Relaxed structures: Zn0.125Cd0.875Te/Hg0.3125Mg0.6875Se0.625Te0.375 on Zn0.25Cd0.75Te(001)

Each layer is strained to the substrate's lattice, and an alloy is one quasirandom cell.

Bulk Hg0.3125Mg0.6875Se0.625Te0.375, strained in its (001) plane (5 Hg, 11 Mg, 10 Se and 6 Te atoms), relaxed in r2SCAN+rVV10:
32
Lattice="9.0764 0 0 0 9.0764 0 0 0 11.6065" pbc="T T T"
Mg 4.492 4.65 0.538
Mg 0.029 4.538 0.715
Hg 0.029 9.062 0.732
Mg 4.514 8.944 0.801
Te 6.756 4.541 2.153
Te 2.311 4.649 2.243
Se 2.331 8.987 2.24
Se 6.753 9.055 2.171
Hg 2.304 2.207 3.66
Hg 6.771 2.183 3.714
Hg 6.813 6.871 3.706
Mg 2.246 6.954 3.846
Se 4.531 2.295 5.214
Se 0.034 6.836 5.213
Se 4.491 6.771 5.155
Te 0.008 2.246 5.307
Mg 4.541 4.553 6.522
Hg 4.549 9.056 6.542
Mg 0 4.71 6.68
Mg 9.074 8.91 6.713
Se 2.324 4.589 7.921
Se 6.756 4.589 7.92
Se 2.247 9.025 7.997
Se 6.829 9.026 8.002
Mg 2.323 2.269 9.151
Mg 6.777 2.272 9.168
Mg 2.431 6.808 9.313
Mg 6.64 6.805 9.314
Te 0.018 2.291 10.723
Te 9.075 6.771 10.705
Te 4.539 2.205 10.817
Se 4.534 6.859 10.813

A superlattice of the two layers (20 Cd, 9 Hg, 15 Mg, 15 Se, 33 Te and 4 Zn atoms), relaxed in r2SCAN:
96
Lattice="9.0764 0 0 0 9.0764 0 0 0 37.098" pbc="T T T"
Cd 4.564 4.547 0.747
Cd 9.045 4.638 0.821
Cd 4.568 0.013 0.877
Zn 9.046 9.002 0.92
Te 2.286 4.553 2.41
Te 2.175 9.062 2.392
Te 6.896 0.08 2.487
Te 6.785 4.448 2.502
Cd 2.253 2.263 4.046
Zn 6.829 2.258 4.028
Cd 2.271 6.814 4.072
Cd 6.802 6.807 4.063
Te 4.646 2.265 5.585
Te 8.971 2.279 5.613
Te 4.537 6.803 5.733
Te 9.074 6.797 5.724
Cd 4.554 0.042 7.33
Cd 9.059 0.033 7.321
Cd 4.556 4.489 7.349
Cd 9.061 4.504 7.346
Te 2.263 0.009 8.985
Te 6.812 0.001 9.013
Te 2.259 4.528 9.018
Te 6.819 4.534 9.046
Cd 2.238 2.254 10.682
Cd 6.84 2.253 10.691
Cd 2.235 6.823 10.688
Cd 6.836 6.821 10.694
Te 4.539 2.272 12.301
Te 4.544 6.792 12.33
Te 0.001 2.179 12.404
Te 9.064 6.903 12.435
Zn 9.054 0.023 13.947
Cd 4.569 0.008 13.963
Cd 4.574 4.516 13.991
Cd 9.055 4.525 13.992
Te 2.166 0.002 15.454
Te 6.917 0.098 15.553
Te 2.28 4.531 15.617
Te 6.811 4.424 15.711
Cd 2.293 2.203 17.204
Zn 6.818 2.203 17.188
Cd 2.269 6.867 17.183
Cd 6.813 6.857 17.172
Te 8.988 2.254 18.747
Te 4.659 2.164 18.763
Te 0.002 6.785 18.847
Te 4.544 6.901 18.84
Mg 4.535 4.518 20.239
Mg 0.02 4.491 20.379
Hg 0.019 0.014 20.456
Mg 4.548 0.011 20.578
Se 6.769 0.006 21.931
Te 6.779 4.515 21.866
Te 2.314 4.607 21.894
Se 2.332 9.03 21.949
Hg 2.288 2.227 23.419
Hg 6.808 6.856 23.41
Hg 6.78 2.198 23.493
Mg 2.259 6.944 23.494
Se 4.475 6.77 24.844
Se 0.055 6.832 24.893
Se 4.523 2.3 24.955
Te 0.012 2.246 25.071
Mg 4.534 4.571 26.232
Hg 4.533 9.041 26.276
Mg 0 4.725 26.388
Mg 9.064 8.888 26.426
Se 2.318 4.59 27.617
Se 6.753 4.594 27.612
Se 2.231 9.024 27.721
Se 6.823 9.023 27.722
Mg 2.3 2.282 28.864
Mg 6.763 2.286 28.881
Mg 2.421 6.794 29.012
Mg 6.64 6.791 29.025
Te 0.004 2.312 30.433
Te 9.073 6.736 30.4
Te 4.522 2.242 30.521
Se 4.525 6.838 30.502
Mg 4.493 4.668 31.902
Hg 0.033 9.048 32.002
Mg 0.029 4.537 32.067
Mg 4.514 8.948 32.055
Se 6.743 9.036 33.401
Te 6.76 4.57 33.505
Se 2.341 8.959 33.495
Te 2.3 4.674 33.608
Hg 2.329 2.172 34.925
Hg 6.73 2.144 34.964
Hg 6.825 6.921 35.045
Mg 2.248 7.004 35.192
Te 9.07 2.128 36.531
Se 4.529 2.231 36.492
Se 4.504 6.869 36.494
Se 0.011 6.985 36.575
